Relaxed structures: P42/mnm TaO2(100) on P63/mmc WS2(0001)

2 cells of TaO2(100) on 3 of WS2(0001), with [01-1] along [1-100]; the film is strained by −3.9% and −4.0% in the plane and +4.4% along its normal. The learned potential PET-MAD placed the film on the substrate, for up to three pairs of terminations. DFT then relaxed up to 6 Å on each side of the interface, with the rest of the substrate held and the rest of the film rigid, and the same atoms of each slab alone.

The interface (20 O, 24 S, 10 Ta and 12 W atoms), relaxed in r2SCAN+rVV10:
66
Lattice="0 5.4861 0 -4.7511 -2.7431 0 0 0 50.4" pbc="T T F"
S -4.75 0.913 6.774
S -1.582 0.913 6.774
S -3.166 3.656 6.774
W -3.168 1.827 8.336
W -0.001 1.827 8.336
W -1.584 4.57 8.336
S -3.167 -1.829 9.898
S -1.584 0.914 9.898
S 0 3.657 9.898
S -1.584 -0.914 12.951
S -3.167 1.829 12.951
S 0 1.829 12.951
W -3.167 -1.829 14.512
W -1.584 0.914 14.512
W 0 3.657 14.512
S -1.584 -0.914 16.074
S -3.167 1.829 16.074
S 0 1.829 16.074
S -3.167 -1.829 19.16
S -1.584 0.914 19.16
S 0 3.657 19.16
W -1.584 -0.914 20.722
W -3.167 1.829 20.722
W 0 1.829 20.722
S -3.167 -1.829 22.284
S -1.584 0.914 22.284
S 0 3.657 22.284
S -3.198 0.014 25.469
S -0.026 0.014 25.468
S -1.614 2.756 25.463
W -1.609 -0.902 27.026
W -3.195 1.845 27.033
W -0.033 1.842 27.031
S -3.195 0.005 28.588
S -0.03 0.014 28.604
S -1.615 2.765 28.584
O -2.257 1.467 31.238
O -0.225 2.915 31.363
Ta -3.367 0.391 32.264
Ta -0.902 1.585 32.691
O -3.721 -1.477 32.906
O -1.638 -0.23 33.051
O -3.929 1.396 33.767
O -1.53 2.716 34.008
Ta -3.466 3.159 34.822
Ta -0.93 4.609 34.848
O -2.804 -0.577 35.741
O -0.416 0.801 35.912
O -2.813 2.161 36.392
O -0.428 3.551 36.426
Ta -3.398 0.46 37.401
Ta -1.023 1.831 37.401
O -4.002 -1.247 38.408
O -1.626 0.124 38.408
O -3.981 1.472 39.025
O -1.605 2.844 39.025
Ta -3.397 3.212 39.956
Ta -1.022 4.583 39.956
O -2.834 -0.515 40.933
O -0.459 0.857 40.933
O -2.915 2.37 41.758
O -0.539 3.741 41.758
Ta -3.427 0.52 42.404
Ta -1.051 1.892 42.404
O -4.383 -0.571 43.689
O -2.007 0.801 43.689

The strained slab of P42/mnm TaO2(100) alone (20 O and 10 Ta atoms), relaxed in r2SCAN+rVV10:
30
Lattice="0 5.4861 0 -4.7511 -2.7431 0 0 0 25.92" pbc="T T F"
O -4.579 -0.426 6.479
O -2.799 2.088 7.071
Ta -3.484 0.418 7.814
Ta -1.057 1.869 7.894
O -1.669 0.127 8.782
O -4.004 -1.243 8.873
O -4.025 1.487 9.41
O -1.649 2.897 9.464
Ta -3.461 3.169 10.433
Ta -0.997 4.595 10.425
O -2.819 -0.571 11.412
O -0.481 0.835 11.406
O -2.835 2.203 12.045
O -0.477 3.567 12.026
Ta -3.421 0.459 12.981
Ta -1.045 1.83 12.981
O -4.024 -1.248 13.988
O -1.649 0.124 13.988
O -4.003 1.472 14.605
O -1.627 2.843 14.605
Ta -3.42 3.211 15.536
Ta -1.044 4.582 15.536
O -2.857 -0.515 16.513
O -0.481 0.856 16.513
O -2.937 2.369 17.338
O -0.561 3.741 17.338
Ta -3.449 0.52 17.985
Ta -1.074 1.891 17.985
O -4.405 -0.571 19.269
O -2.029 0.8 19.269
